Crystal record: Ag2ZnPbSe4 (I-4)

Ag2ZnPbSe4 was derived from Ag2ZnGeSe4 (I-4; itself a constructed crystal) by replacing Ge by Pb.

Method
Structure relaxed by r2SCAN in our DFT code. Also run on that structure: the hybrid HSE06 (our DFT code).

Computing times, on virtual CPUs of a shared AMD EPYC server
Method | k-points | One run
r2SCAN (our DFT code) | 6×6×6 | 93 s on 1 CPU
rMS-RPBEl (VASP) | 6×6×6 | not given
r2SCAN+rVV10 (VASP) | 6×6×6 | not given
HSE06 (our DFT code) | 4×4×4 | 1.7 min on 2 CPUs
HISS+SOC (our DFT code) | 4×4×4 | 5.2 min on 8 CPUs
One run is the wall time to compute the 8-atom cell from scratch, at fixed geometry with those k-points, plus any analysis of its bands, orbitals and charges, which differs between methods.

Spin-orbit coupling is left out of the properties listed below, though the crystal holds Pb. For the thermal conductivity, force constants were fitted to randomly displaced supercells, with k-meshes of their own, for the phonons' Boltzmann equation with three-phonon, four-phonon and isotope scattering. The crystal is perfect, ordered and at its 0 K volume, and conduction and scattering by electrons are left out. With r2SCAN or PBEsol, half of about 90 measured crystals came within a fifth and nine in ten within a factor of 2, not counting the softest and most anharmonic, for which no value is given. Heat that tunnels between modes is added, by Wigner's formula. Where a gap was too narrow for Born charges, long-range dipole forces are left out, which in tests changed a value by up to about 10%. A learned potential lacks long-range dipole forces, and is typically 10 to 25% from DFT.

Structure
The crystal is tetragonal, I-4 (No. 82), with a = 6.086 Å, c = 11.720 Å. Its sites are Zn 2b (0, 0, 1/2); Pb 2c (0, 1/2, 1/4); Se 8g (0.240, 0.234, 0.3836); Ag 2a (0, 0, 0), 2d (1/2, 0, 1/4).

Properties
Property | Method and value
Band gap (eV) | r2SCAN gives 0.00, HSE06 gives 0.22
Formation energy (eV/atom) | r2SCAN gives −0.357
Volume per atom (Å³) | r2SCAN gives 27.14
Mean lattice thermal conductivity at 300 K (W/(m K)) | r2SCAN gives 0.913

It has no band gap in r2SCAN. PBEsol+D3(BJ) in the program GPAW disagrees on the formation energy, giving −0.142 eV/atom. The machine-learned potential PET-OMAD-S disagrees on the mean lattice thermal conductivity at 300 K, giving 1.308 W/(m K).

Stability
At 0 K, r2SCAN finds no imaginary vibration at the zone centre.